Relaxed point defects in Ag2HgGeTe2Se2 (C2)

Each is one defect in a periodic cell, named by the atoms that it adds and removes. Nearby atoms may have rearranged, and its site needn't be the most stable one. Unless it was free, the lattice is the bulk crystal's, which may come from another functional.

One Se vacancy (Ag12Ge6Hg6Se11Te12, charge +2), loosely relaxed in r2SCAN+rVV10:
47
Lattice="-4.1194 9.1623 -5.5226 4.1194 9.1623 5.5226 5.2597 0 -10.9606" pbc="T T T"
Se 1.691 7.744 -14.584
Ag 2.597 6.558 -12.506
Te 0.651 10.761 -12.093
Ag 3.153 11.941 -11.97
Hg 5.215 14.888 -10.886
Hg 5.2 8.797 -10.748
Te 2.844 7.559 -10.013
Te 2.923 13.621 -9.924
Ag 1.005 9.724 -9.601
Se -0.838 7.792 -9.128
Se 5.86 10.824 -9.028
Ge 3.816 5.847 -8.25
Ge 3.908 18.079 -8.247
Ge 3.956 11.952 -8.149
Se 2.135 10.592 -7.434
Se 1.927 4.729 -7.343
Ag 0.199 12.329 -7.301
Ag -0.12 6.358 -7.149
Ag 6.843 9.407 -7.105
Te 4.887 7.473 -6.466
Te -1.907 10.607 -6.516
Te 4.962 13.583 -6.361
Hg 2.531 2.813 -5.366
Hg 2.681 14.911 -5.441
Hg 2.695 8.782 -5.259
Te 0.424 13.379 -4.71
Te 0.389 7.353 -4.623
Te 6.957 10.485 -4.563
Ag -1.547 9.347 -4.158
Ag 5.142 6.546 -3.946
Ag 5.199 12.583 -3.836
Se 3.223 4.728 -3.5
Se 3.31 10.746 -3.48
Ge 1.347 18.072 -2.773
Ge 1.28 5.82 -2.656
Ge 1.356 11.896 -2.739
Se -0.42 10.452 -2.103
Se 6.19 7.676 -1.876
Se -0.676 4.738 -1.824
Ag 4.139 9.304 -1.511
Te 2.2 13.535 -0.876
Te 2.162 7.441 -0.792
Hg -0.301 2.4 -0.464
Te 4.432 10.499 0.936
Ag 3.177 6.425 1.488
Ag 2.649 12.537 1.67
Se 3.596 7.702 3.624

One Se vacancy (Ag12Ge6Hg6Se11Te12, charge -2), loosely relaxed in r2SCAN+rVV10:
47
Lattice="-4.1194 9.1623 -5.5226 4.1194 9.1623 5.5226 5.2597 0 -10.9606" pbc="T T T"
Se 1.656 7.626 -14.454
Ag 2.781 6.272 -12.478
Te 0.811 10.612 -11.957
Te 3.005 13.48 -10.285
Te 3.146 7.362 -9.979
Ag 1.151 9.366 -9.53
Se -0.849 7.64 -9.134
Se 5.868 10.71 -8.96
Ge 3.963 11.971 -8.297
Ge 3.924 18.164 -8.288
Ge 4.343 5.738 -8.1
Ag 6.172 3.73 -7.527
Se 2.132 4.723 -7.48
Se 2.042 10.769 -7.532
Ag 0.148 6.408 -7.067
Ag -0.075 12.321 -7.064
Ag 6.932 9.311 -6.962
Te -1.85 10.262 -6.409
Te 4.868 13.519 -6.378
Te 4.812 7.602 -6.234
Hg 2.613 2.871 -5.559
Hg 2.599 14.981 -5.596
Hg 2.549 8.967 -5.43
Te 7.459 10.662 -4.642
Te 0.363 13.546 -4.631
Te 0.329 7.493 -4.535
Ag 5.367 6.29 -3.89
Ag 5.339 12.329 -3.869
Ag -1.637 9.389 -3.783
Se 3.242 4.678 -3.482
Se 3.223 10.755 -3.393
Ge 1.344 17.974 -2.81
Ge 1.289 5.837 -2.73
Ge 1.301 11.995 -2.713
Se -0.502 4.543 -1.926
Se 6.14 7.804 -1.935
Se -0.664 10.894 -1.913
Ag 3.936 9.27 -1.373
Te 2.221 13.649 -0.891
Te 2.148 7.239 -0.659
Hg -0.087 8.938 -0.124
Hg -0.104 15.123 -0.146
Hg 0.737 3.218 0.701
Te 4.567 10.558 0.953
Ag 1.911 5.558 1.587
Ag 2.518 12.5 1.576
Se 3.461 7.529 3.191

One Se vacancy (Ag12Ge6Hg6Se11Te12, charge -1, atomic moments summing to 0.7 μB), loosely relaxed in r2SCAN+rVV10:
47
Lattice="-4.1194 9.1623 -5.5226 4.1194 9.1623 5.5226 5.2597 0 -10.9606" pbc="T T T"
Se 1.679 7.633 -14.473
Ag 2.233 12.711 -13.065
Ag 2.756 6.28 -12.485
Te 0.818 10.566 -11.952
Hg 5.155 8.984 -11.042
Hg 5.715 3.088 -10.271
Te 2.991 13.503 -10.285
Te 3.111 7.389 -9.996
Ag 1.14 9.414 -9.5
Se -0.851 7.71 -9.041
Se 5.86 10.778 -8.961
Ge 3.94 12.013 -8.283
Ge 3.927 18.125 -8.274
Ge 4.413 5.776 -8.239
Se 2.294 4.67 -7.534
Se 2.067 10.746 -7.496
Ag 0.225 6.257 -7.159
Ag 6.949 9.309 -7.061
Ag 0.053 12.369 -7.032
Te -1.878 10.423 -6.359
Te 4.797 13.585 -6.356
Te 4.875 7.565 -6.301
Hg 2.676 2.885 -5.503
Hg 2.542 15.067 -5.501
Hg 2.602 8.897 -5.407
Te 7.356 10.587 -4.658
Te 0.384 7.38 -4.597
Te 0.277 13.598 -4.585
Ag 5.361 6.325 -3.903
Ag -1.51 9.282 -3.866
Ag 5.298 12.349 -3.887
Se 3.261 4.701 -3.433
Se 3.173 10.759 -3.411
Ge 1.299 5.839 -2.675
Ge 1.257 12.013 -2.707
Ge 1.33 18.061 -2.747
Se -0.703 10.87 -1.957
Se -0.51 4.552 -1.876
Se 6.119 7.811 -1.928
Ag 3.925 9.304 -1.378
Te 2.223 13.636 -0.883
Te 2.131 7.268 -0.614
Hg -0.098 15.146 -0.143
Te 4.593 10.592 0.947
Ag 1.717 5.451 1.52
Ag 2.56 12.513 1.598
Se 3.505 7.554 3.178

One Te vacancy (Ag12Ge6Hg6Se12Te11, charge +2), loosely relaxed in r2SCAN+rVV10:
47
Lattice="-4.1194 9.1623 -5.5226 4.1194 9.1623 5.5226 5.2597 0 -10.9606" pbc="T T T"
Se 1.737 7.736 -14.708
Ag 2.633 6.337 -12.758
Ag 2.999 12.726 -12.509
Hg 5.234 8.857 -10.863
Te 3.027 7.322 -10.145
Te 2.936 13.6 -9.977
Se -0.917 7.765 -9.224
Se 5.899 10.85 -9.111
Se 5.712 4.396 -8.935
Ag 1.354 8.873 -8.644
Ge 3.959 5.798 -8.195
Ge 4 11.951 -8.23
Se 2.017 4.648 -7.425
Se 2.099 10.874 -7.301
Ag 0.082 6.491 -7.208
Ag 6.898 9.583 -7.119
Ag 0.06 12.563 -7.103
Te 4.954 7.52 -6.458
Te -1.837 10.559 -6.543
Te 5.028 13.497 -6.368
Hg 2.611 8.738 -5.511
Hg 2.732 14.635 -5.338
Hg 2.122 3.306 -5.052
Te 0.316 7.445 -4.599
Te 7.012 10.541 -4.556
Te 0.341 13.525 -4.546
Ag -1.487 9.538 -4.042
Ag 5.449 6.783 -3.867
Ag 5.031 12.493 -3.812
Se 3.361 4.968 -3.45
Se 3.161 10.681 -3.535
Ge 7.742 8.373 -3.394
Ge 1.309 18.055 -2.789
Ge 1.313 5.981 -2.661
Ge 1.284 11.894 -2.713
Se -0.545 4.654 -1.985
Se -0.638 10.721 -1.923
Ag 4.104 9.147 -1.717
Se 6.371 7.767 -1.639
Te 2.286 13.615 -0.988
Te 2.215 7.395 -0.686
Hg -0.072 2.597 -0.18
Hg -0.047 14.801 -0.102
Te 4.505 10.403 0.776
Ag 2.766 12.51 1.462
Ag 2.419 6.118 1.802
Se 3.52 7.728 3.538

One Te vacancy (Ag12Ge6Hg6Se12Te11, charge -2), relaxed in r2SCAN+rVV10:
47
Lattice="-4.1194 9.1623 -5.5226 4.1194 9.1623 5.5226 5.2597 0 -10.9606" pbc="T T T"
Se 1.629 7.786 -14.52
Ge -0.163 9.122 -13.453
Ag 2.588 6.309 -12.664
Ag 2.563 12.483 -12.397
Hg 0.351 11.05 -11.16
Hg 5.102 2.663 -11.068
Hg 5.206 8.913 -10.925
Hg 5.258 15.101 -10.881
Te 2.966 7.431 -10.155
Te 2.967 13.683 -10.006
Se -0.937 7.65 -9.056
Ag 1.136 9.238 -9.106
Se 5.848 10.86 -9.084
Se 5.7 4.515 -8.934
Ge 3.829 5.836 -8.201
Ge 3.944 12.024 -8.225
Se 2.116 4.542 -7.286
Se 2.076 10.833 -7.339
Ag -0.034 12.506 -7.155
Ag 0.147 6.275 -7.113
Ag 6.823 9.497 -7.13
Te 4.888 7.493 -6.454
Te -1.924 10.512 -6.44
Te 4.789 13.59 -6.311
Hg 2.465 15.108 -5.711
Hg 2.702 8.868 -5.344
Te 0.373 7.482 -4.609
Te 7.032 10.427 -4.56
Te 0.338 13.574 -4.629
Ag 4.87 6.34 -3.961
Ag -1.606 9.403 -3.954
Ag 5.27 12.49 -3.822
Se 3.024 4.567 -3.629
Se 3.164 10.81 -3.423
Ge 1.286 18.129 -2.853
Ge 1.3 5.867 -2.736
Ge 1.222 12.011 -2.718
Se 6.047 7.703 -2.106
Se -0.636 4.65 -2.008
Se -0.716 10.788 -1.961
Ag 4.077 9.402 -1.416
Te 2.176 13.614 -0.88
Te 2.16 7.453 -0.812
Te 4.989 10.666 0.796
Ag 2.871 12.295 1.455
Ag 2.419 6.218 1.653
Se 3.518 7.744 3.471

One Te vacancy (Ag12Ge6Hg6Se12Te11, charge +1, atomic moments summing to 0.7 μB), loosely relaxed in r2SCAN+rVV10:
47
Lattice="-4.1194 9.1623 -5.5226 4.1194 9.1623 5.5226 5.2597 0 -10.9606" pbc="T T T"
Se 1.882 7.717 -14.617
Ag 2.638 6.259 -12.67
Ag 3.045 12.814 -12.509
Hg 5.232 8.865 -10.868
Te 3.016 7.341 -10.13
Te 3.029 13.679 -9.973
Se -0.946 7.692 -9.189
Se 5.903 10.814 -9.063
Se 5.723 4.439 -8.94
Ag 1.268 8.901 -8.693
Ge 3.973 5.83 -8.183
Ge 4.004 11.967 -8.239
Se 2.013 4.672 -7.441
Se 2.092 10.867 -7.349
Ag 0.122 6.547 -7.132
Ag 0.108 12.608 -7.113
Ag 6.903 9.662 -6.986
Te -1.778 10.569 -6.577
Te 4.943 7.546 -6.447
Te 4.924 13.51 -6.339
Hg 2.533 14.782 -5.688
Hg 2.594 8.733 -5.526
Hg 2.04 3.25 -5.132
Te 0.302 7.493 -4.543
Te 0.325 13.549 -4.545
Te 7.133 10.551 -4.413
Ag -1.544 9.618 -4.036
Ag 5.26 6.727 -3.812
Ag 5.077 12.458 -3.826
Ge 7.724 8.07 -3.701
Se 3.171 10.678 -3.56
Se 3.288 4.898 -3.492
Ge 1.324 18.037 -2.766
Ge 1.284 5.945 -2.659
Ge 1.307 11.904 -2.741
Se -0.553 4.595 -1.988
Se -0.625 10.762 -1.918
Se 6.392 7.855 -1.691
Ag 4.062 9.102 -1.747
Te 2.364 13.58 -1.02
Te 2.2 7.352 -0.676
Hg -0.039 2.533 -0.179
Hg 0.167 14.863 0.043
Te 4.464 10.332 0.784
Ag 2.733 12.473 1.451
Ag 2.438 6.169 1.886
Se 3.535 7.752 3.622

One Te vacancy (Ag12Ge6Hg6Se12Te11, charge -1, atomic moments summing to 0.7 μB), relaxed in r2SCAN+rVV10:
47
Lattice="-4.1194 9.1623 -5.5226 4.1194 9.1623 5.5226 5.2597 0 -10.9606" pbc="T T T"
Se 1.66 7.82 -14.483
Ag 2.61 6.311 -12.644
Ag 2.47 12.379 -12.396
Hg 0.159 10.874 -11.363
Hg 5.151 2.721 -11.032
Hg 5.224 8.941 -10.907
Hg 5.202 15.095 -10.87
Te 2.979 7.451 -10.142
Te 2.938 13.632 -10.036
Ag 1.127 9.282 -9.151
Se 5.874 10.901 -9.078
Se -0.921 7.686 -9.042
Se 5.695 4.542 -8.894
Ge 3.806 5.854 -8.186
Ge 3.956 12.034 -8.211
Ge 3.897 18.235 -8.079
Se 2.058 10.858 -7.373
Se 2.111 4.528 -7.287
Ag 6.78 9.396 -7.206
Ag 0.147 6.261 -7.124
Ag -0.034 12.547 -7.147
Te 4.828 7.505 -6.41
Te -1.91 10.54 -6.425
Te 4.812 13.596 -6.298
Hg 2.507 15.078 -5.604
Hg 2.646 8.928 -5.339
Te 0.358 7.468 -4.614
Te 7.053 10.425 -4.629
Te 0.332 13.584 -4.613
Ag -1.541 9.425 -3.953
Ag 4.927 6.296 -3.946
Ag 5.293 12.45 -3.824
Se 3.025 4.586 -3.627
Se 3.164 10.816 -3.399
Ge 1.291 18.153 -2.831
Ge 1.302 5.881 -2.725
Ge 1.228 12.033 -2.694
Se 6.093 7.671 -2.073
Se -0.63 4.656 -1.999
Se -0.707 10.804 -1.939
Ag 4.119 9.374 -1.42
Te 2.168 7.464 -0.807
Te 2.169 13.649 -0.848
Te 5.03 10.67 0.782
Ag 2.93 12.312 1.449
Ag 2.419 6.229 1.653
Se 3.534 7.738 3.481

One Ag vacancy (Ag11Ge6Hg6Se12Te12, charge -1), loosely relaxed in r2SCAN+rVV10:
47
Lattice="-4.1194 9.1623 -5.5226 4.1194 9.1623 5.5226 5.2597 0 -10.9606" pbc="T T T"
Se 1.815 7.84 -14.555
Ag 2.694 6.365 -12.642
Ag 2.846 12.36 -12.578
Te 0.746 10.523 -11.916
Hg 5.319 15.044 -10.828
Te 3.033 7.45 -10.12
Te 3.041 13.541 -10.115
Ag 1.115 9.421 -9.435
Se 5.835 4.606 -8.956
Se -0.878 7.682 -9.036
Se 5.821 10.716 -9.029
Ge 3.945 5.859 -8.233
Ge 3.937 11.939 -8.235
Ge 3.958 18.046 -8.248
Se 2.012 4.706 -7.433
Se 1.999 10.801 -7.439
Ag 6.808 9.398 -7.01
Ag -0.247 12.309 -6.979
Ag 0.126 6.514 -6.925
Te 4.788 7.507 -6.366
Te 4.93 13.544 -6.411
Te -1.804 10.186 -6.197
Hg 2.618 2.75 -5.49
Hg 2.456 8.817 -5.5
Hg 2.686 14.941 -5.484
Te 0.425 13.569 -4.609
Te 7.155 10.542 -4.545
Te 0.236 7.53 -4.425
Ag 5.209 6.318 -3.935
Ag 5.201 12.493 -3.888
Se 3.199 4.618 -3.48
Se 3.231 10.761 -3.527
Ge 1.289 5.842 -2.741
Ge 1.323 11.952 -2.724
Ge 1.343 18.062 -2.73
Se -0.587 10.639 -2.289
Se -0.553 4.578 -1.904
Se 6.178 7.671 -1.939
Ag 4.188 9.409 -1.536
Te 2.253 7.441 -0.884
Te 2.267 13.613 -0.902
Hg -0.053 8.945 -0.2
Hg 0.14 2.64 -0.004
Te 4.496 10.518 0.97
Ag 2.562 6.306 1.581
Ag 2.524 12.494 1.588
Se 3.542 7.685 3.532

One Hg vacancy (Ag12Ge6Hg5Se12Te12, charge -2), relaxed in r2SCAN+rVV10:
47
Lattice="-4.1194 9.1623 -5.5226 4.1194 9.1623 5.5226 5.2597 0 -10.9606" pbc="T T T"
Se 1.73 7.648 -14.446
Ag 2.667 12.551 -12.615
Ag 2.841 6.268 -12.548
Te 0.768 10.493 -11.913
Te 3.007 13.55 -10.076
Te 2.997 7.457 -10.05
Ag 1.071 9.45 -9.415
Se 5.719 4.557 -9.116
Se -0.894 7.673 -9.059
Se 5.865 10.75 -8.989
Ge 3.907 18.066 -8.267
Ge 3.998 5.845 -8.212
Ge 3.954 11.948 -8.21
Se 2.056 4.661 -7.443
Se 2.026 10.777 -7.421
Ag 0.079 6.376 -7.039
Ag -0.146 12.304 -7.045
Ag 6.896 9.497 -6.945
Te 4.922 7.515 -6.392
Te -2.221 10.613 -6.402
Te 4.904 13.542 -6.354
Hg 2.634 2.733 -5.482
Hg 2.636 8.839 -5.481
Hg 2.633 14.908 -5.483
Te 0.346 7.518 -4.572
Te 7.478 10.614 -4.565
Te 0.36 13.542 -4.612
Ag -1.633 9.496 -4.021
Ag 5.178 6.376 -3.921
Ag 5.408 12.311 -3.916
Se 3.205 4.658 -3.518
Se 3.238 10.781 -3.544
Ge 1.264 5.846 -2.751
Ge 1.309 11.95 -2.753
Ge 1.356 18.066 -2.7
Se -0.603 10.751 -1.977
Se 6.158 7.672 -1.904
Se -0.459 4.56 -1.849
Ag 4.187 9.444 -1.554
Te 2.262 7.457 -0.911
Te 2.252 13.551 -0.883
Hg -0.001 8.823 -0.002
Hg -0.002 15.016 -0.002
Te 4.5 10.491 0.942
Ag 2.423 6.263 1.585
Ag 2.603 12.543 1.652
Se 3.533 7.648 3.48

One Hg vacancy (Ag12Ge6Hg5Se12Te12, charge -1, atomic moments summing to 0.7 μB), relaxed in r2SCAN+rVV10:
47
Lattice="-4.1194 9.1623 -5.5226 4.1194 9.1623 5.5226 5.2597 0 -10.9606" pbc="T T T"
Se 1.766 7.657 -14.461
Ag 2.692 12.498 -12.65
Ag 2.812 6.253 -12.546
Te 0.783 10.503 -11.903
Te 3.013 7.466 -10.06
Te 3.018 13.521 -10.108
Ag 1.104 9.428 -9.416
Se 5.74 4.56 -9.117
Se -0.91 7.737 -8.994
Se 5.831 10.74 -8.915
Ge 3.963 18.109 -8.293
Ge 4.016 5.852 -8.235
Ge 3.919 11.969 -8.188
Se 2.088 4.627 -7.477
Se 1.981 10.786 -7.411
Ag 0.063 6.263 -7.106
Ag -0.184 12.315 -6.998
Ag 6.801 9.412 -6.87
Te 4.891 7.443 -6.32
Te -2.345 10.689 -6.329
Te 4.87 13.582 -6.345
Hg 2.633 2.727 -5.484
Hg 2.633 8.885 -5.483
Hg 2.632 15.052 -5.483
Te 0.376 7.445 -4.643
Te 7.603 10.688 -4.635
Te 0.395 13.582 -4.618
Ag -1.539 9.411 -4.094
Ag 5.446 12.318 -3.963
Ag 5.196 6.262 -3.855
Se 3.283 10.786 -3.553
Se 3.174 4.624 -3.486
Ge 1.345 11.968 -2.776
Ge 1.246 5.851 -2.729
Ge 1.301 18.11 -2.671
Se 6.173 7.737 -1.97
Se -0.569 10.741 -2.05
Se -0.481 4.561 -1.849
Ag 4.155 9.424 -1.548
Te 2.247 7.463 -0.901
Te 2.242 13.523 -0.856
Hg 0 8.897 -0.003
Hg -0.001 15.03 -0.003
Te 4.485 10.502 0.938
Ag 2.45 6.249 1.585
Ag 2.575 12.492 1.684
Se 3.497 7.659 3.496

One Ge vacancy (Ag12Ge5Hg6Se12Te12, charge -4), loosely relaxed in r2SCAN+rVV10:
47
Lattice="-4.1194 9.1623 -5.5226 4.1194 9.1623 5.5226 5.2597 0 -10.9606" pbc="T T T"
Se 1.692 7.681 -14.519
Ag 2.71 12.482 -12.582
Ag 2.757 6.517 -12.457
Te 0.615 10.595 -11.87
Hg 5.128 14.951 -11.008
Hg 5.044 8.661 -10.946
Te 2.922 13.546 -10.029
Te 3.052 7.19 -9.863
Ag 1.35 9.299 -9.575
Se -0.84 7.717 -9.035
Se 5.842 10.699 -9
Se 5.726 4.769 -8.832
Ge 3.944 11.915 -8.227
Ge 3.945 18.135 -8.225
Se 2.164 4.768 -7.617
Se 2.047 10.7 -7.451
Ag 0.159 6.272 -7.093
Ag 0.1 12.486 -7.102
Ag 6.538 9.296 -6.878
Te 4.835 7.19 -6.584
Te -1.824 10.456 -6.453
Te 4.966 13.545 -6.421
Hg 2.243 2.924 -5.874
Hg 2.845 8.665 -5.504
Hg 2.759 14.948 -5.442
Te 0.409 7.473 -4.599
Te 7.279 10.592 -4.585
Te 0.431 13.607 -4.606
Ag 5.13 6.517 -3.99
Ag -1.556 9.401 -3.919
Ag 5.191 12.478 -3.871
Se 3.188 4.65 -3.551
Se 3.19 10.744 -3.56
Ge 1.314 5.855 -2.744
Ge 1.316 11.967 -2.742
Ge 1.316 17.996 -2.744
Se -0.559 4.651 -1.933
Se 6.198 7.682 -1.93
Se -0.558 10.741 -1.929
Ag 4.191 9.407 -1.57
Te 2.222 7.479 -0.894
Te 2.198 13.604 -0.875
Hg 0.391 2.925 0.386
Te 4.456 10.455 0.965
Ag 2.464 6.281 1.597
Ag 2.535 12.481 1.621
Se 3.471 7.717 3.544

One Ge vacancy (Ag12Ge5Hg6Se12Te12, charge -3, atomic moments summing to 0.7 μB), loosely relaxed in r2SCAN+rVV10:
47
Lattice="-4.1194 9.1623 -5.5226 4.1194 9.1623 5.5226 5.2597 0 -10.9606" pbc="T T T"
Se 1.726 7.685 -14.493
Ag 2.686 12.439 -12.56
Ag 2.763 6.522 -12.413
Te 0.669 10.538 -11.864
Hg 5.068 8.716 -10.992
Hg 5.191 14.993 -11.004
Te 2.952 13.594 -10.068
Te 3.132 7.177 -9.819
Ag 1.355 9.251 -9.543
Se -0.855 7.723 -9.008
Se 5.833 10.707 -8.975
Se 5.726 4.744 -8.808
Ge 3.945 11.973 -8.224
Ge 3.946 18.093 -8.225
Se 2.164 4.743 -7.641
Se 2.055 10.707 -7.475
Ag 0.152 6.225 -7.112
Ag 0.107 12.459 -7.136
Ag 6.536 9.251 -6.909
Te 4.759 7.178 -6.629
Te -1.874 10.524 -6.429
Te 4.941 13.595 -6.381
Hg 2.39 2.958 -5.815
Hg 2.819 8.716 -5.46
Hg 2.699 14.991 -5.445
Te 0.382 7.441 -4.616
Te 7.224 10.536 -4.587
Te 0.41 13.578 -4.624
Ag 5.127 6.52 -4.036
Ag -1.53 9.401 -3.959
Ag 5.206 12.437 -3.889
Se 3.202 4.67 -3.553
Se 3.193 10.735 -3.535
Ge 1.314 5.867 -2.744
Ge 1.315 11.972 -2.743
Ge 1.316 18.057 -2.744
Se 6.166 7.685 -1.957
Se -0.564 10.735 -1.955
Se -0.573 4.67 -1.935
Ag 4.161 9.401 -1.532
Te 2.247 7.442 -0.873
Te 2.22 13.579 -0.862
Hg 0.242 2.96 0.326
Te 4.506 10.522 0.94
Ag 2.478 6.224 1.622
Ag 2.524 12.456 1.65
Se 3.486 7.722 3.518

One interstitial Se atom (Ag12Ge6Hg6Se13Te12, charge -2), relaxed in r2SCAN+rVV10:
49
Lattice="-4.1194 9.1623 -5.5226 4.1194 9.1623 5.5226 5.2597 0 -10.9606" pbc="T T T"
Se 1.709 7.703 -14.61
Ag 2.887 6.619 -12.572
Ag 2.877 12.499 -12.59
Te 0.812 10.606 -12.006
Hg 4.998 14.97 -11.173
Hg 5.245 2.689 -10.941
Te 3.041 7.578 -10.004
Te 2.917 13.515 -9.994
Ag 1.312 9.858 -9.421
Se -0.285 7.849 -9.128
Se 5.877 10.65 -9.049
Se 5.644 4.645 -8.913
Ge 4.037 11.934 -8.254
Ge 3.978 18.094 -8.287
Ge 3.763 5.853 -8.115
Se 1.925 4.588 -7.32
Se 2.132 10.927 -7.253
Ag -0.127 12.325 -7.144
Ag 0.105 6.489 -6.993
Ag 6.701 9.654 -6.832
Te 5.37 13.397 -6.544
Te -1.978 10.403 -6.362
Te 4.748 7.536 -6.325
Hg 3.575 15.175 -5.587
Hg 2.539 2.396 -5.447
Hg 2.504 8.818 -5.348
Te 0.236 7.48 -4.464
Te 7.022 10.682 -4.38
Te -0.217 13.145 -4.415
Se 1.343 15.146 -4.201
Ag 4.907 12.755 -3.899
Ag 5.136 6.431 -3.842
Ag -1.628 9.641 -3.779
Se 3.22 4.551 -3.662
Se 3.12 10.842 -3.455
Ge 1.367 5.774 -2.818
Ge 1.349 17.456 -2.685
Ge 1.174 11.896 -2.545
Se -0.536 4.653 -1.972
Se 6.282 7.71 -1.898
Se -0.536 10.536 -1.635
Ag 4.319 9.568 -1.52
Te 2.564 7.288 -1.059
Te 2.151 13.674 -0.849
Hg 0.285 8.387 0.123
Te 4.473 10.277 1.118
Ag 2.132 6.529 1.526
Ag 2.627 12.407 1.536
Se 3.041 7.666 3.622

One interstitial Se atom (Ag12Ge6Hg6Se13Te12, charge -1, atomic moments summing to 0.7 μB), loosely relaxed in r2SCAN+rVV10:
49
Lattice="-4.1194 9.1623 -5.5226 4.1194 9.1623 5.5226 5.2597 0 -10.9606" pbc="T T T"
Se 1.733 7.717 -14.586
Ag 2.86 6.571 -12.566
Ag 2.835 12.488 -12.555
Te 0.802 10.579 -11.97
Hg 5.12 14.951 -11.102
Te 3.004 7.518 -9.996
Te 2.965 13.549 -10.006
Ag 1.33 9.801 -9.412
Se -0.421 7.891 -9.063
Se 5.871 10.661 -9.055
Se 5.661 4.604 -8.937
Ge 4.028 11.936 -8.252
Ge 3.977 18.083 -8.268
Ge 3.807 5.828 -8.127
Se 1.922 4.635 -7.324
Se 2.132 10.913 -7.258
Ag -0.051 12.429 -7.096
Ag 0.072 6.522 -6.959
Ag 6.721 9.636 -6.858
Te -1.914 10.389 -6.471
Te 5.334 13.397 -6.509
Te 4.808 7.507 -6.351
Hg 3.426 15.061 -5.564
Hg 2.564 2.525 -5.493
Hg 2.535 8.778 -5.411
Te 0.271 7.5 -4.44
Te 7.052 10.662 -4.394
Te -0.231 13.106 -4.394
Se 1.257 15.158 -4.178
Ag 5.172 6.435 -3.854
Ag -1.647 9.644 -3.869
Ag 4.945 12.689 -3.862
Se 3.234 4.596 -3.618
Se 3.133 10.796 -3.495
Ge 1.361 5.785 -2.776
Ge 1.325 17.673 -2.822
Ge 1.199 11.842 -2.567
Se -0.538 4.639 -1.949
Se 6.282 7.697 -1.887
Se -0.575 10.53 -1.7
Ag 4.254 9.455 -1.57
Te 2.469 7.288 -0.942
Te 2.2 13.619 -0.887
Hg 0.001 2.605 -0.052
Hg 0.202 8.467 0.116
Te 4.46 10.385 1.001
Ag 2.582 12.462 1.567
Ag 2.123 6.54 1.684
Se 3.221 7.722 3.672

One interstitial Ag atom (Ag13Ge6Hg6Se12Te12, charge +1), relaxed in r2SCAN+rVV10:
49
Lattice="-4.1194 9.1623 -5.5226 4.1194 9.1623 5.5226 5.2597 0 -10.9606" pbc="T T T"
Se 1.614 7.583 -14.482
Ag 2.841 6.455 -12.461
Ag 2.795 12.466 -12.516
Te 0.806 10.491 -11.907
Ag 5.263 0.205 -10.951
Te 2.975 7.495 -9.978
Te 2.943 13.509 -10.012
Ag 1.032 9.513 -9.381
Se -0.829 7.626 -9.139
Se 5.842 10.666 -8.983
Se 5.865 4.657 -8.937
Ge 3.924 5.831 -8.188
Ge 3.949 11.88 -8.204
Ge 3.842 18.01 -8.116
Se 2.046 4.616 -7.392
Se 2.031 10.756 -7.358
Ag 0.114 6.411 -7.068
Ag 0.241 12.699 -7.046
Ag 6.94 9.449 -6.94
Te -1.755 10.558 -6.557
Te 4.945 13.585 -6.471
Te 4.929 7.458 -6.392
Hg 2.632 2.618 -5.485
Hg 2.632 8.733 -5.489
Hg 2.632 14.771 -5.487
Te 0.336 7.458 -4.573
Te 0.318 13.591 -4.496
Te 7.019 10.568 -4.399
Ag -1.681 9.431 -4.01
Ag 5.149 6.409 -3.897
Ag 5.008 12.708 -3.913
Se 3.22 4.611 -3.574
Se 3.228 10.757 -3.61
Ge 1.343 5.828 -2.78
Ge 1.311 11.882 -2.764
Ge 1.418 18.01 -2.847
Se -0.6 4.652 -2.037
Se -0.583 10.672 -1.98
Se 6.086 7.628 -1.826
Ag 4.22 9.515 -1.585
Te 2.287 7.49 -0.984
Te 2.317 13.509 -0.955
Hg 0.002 2.976 -0.006
Hg 0 8.753 -0.006
Hg 0 14.653 -0.002
Te 4.46 10.492 0.942
Ag 2.432 6.463 1.505
Ag 2.461 12.458 1.545
Se 3.644 7.595 3.526

One interstitial Hg atom (Ag12Ge6Hg7Se12Te12, charge +2), loosely relaxed in r2SCAN+rVV10:
49
Lattice="-4.1194 9.1623 -5.5226 4.1194 9.1623 5.5226 5.2597 0 -10.9606" pbc="T T T"
Se 1.712 7.706 -14.619
Ag 2.612 6.035 -12.946
Ag 2.858 12.558 -12.341
Te 0.706 10.619 -11.905
Hg 5.248 14.725 -10.957
Hg 5.285 2.591 -10.89
Te 3.329 7.03 -10.351
Te 2.956 13.609 -9.866
Hg 1.891 9.211 -9.704
Ag -0.696 10.336 -9.346
Se -0.96 7.619 -9.082
Se 5.915 10.76 -9.01
Se 5.906 4.471 -8.903
Ge 3.996 11.897 -8.191
Ge 3.961 17.977 -8.156
Ge 4.066 5.752 -8.137
Se 1.973 4.748 -7.505
Se 2.188 10.518 -7.423
Ag 0.139 12.156 -7.256
Ag 0.073 6.557 -6.989
Ag 6.973 9.472 -7.038
Te 4.99 7.475 -6.41
Te -1.872 10.329 -6.416
Te 4.872 13.463 -6.308
Hg 2.333 3.074 -5.555
Hg 2.541 14.79 -5.509
Hg 2.71 8.527 -5.219
Te 0.342 13.306 -4.709
Te 7.124 10.43 -4.469
Te 0.32 7.403 -4.429
Ag 5.12 6.546 -3.853
Ag -1.564 9.454 -3.828
Ag 5.215 12.363 -3.841
Se 3.279 4.667 -3.473
Se 3.226 10.652 -3.511
Ge 1.329 11.867 -2.741
Ge 1.196 17.865 -2.69
Ge 1.344 5.786 -2.633
Se -0.5 4.489 -1.9
Se -0.566 10.729 -1.856
Se 6.175 7.682 -1.8
Ag 4.267 9.506 -1.453
Te 2.32 13.58 -1.004
Te 2.378 7.407 -0.863
Hg 0.202 8.856 0.033
Te 4.428 10.472 1.067
Ag 2.65 6.143 1.526
Ag 2.535 12.62 1.519
Se 3.435 7.499 3.584
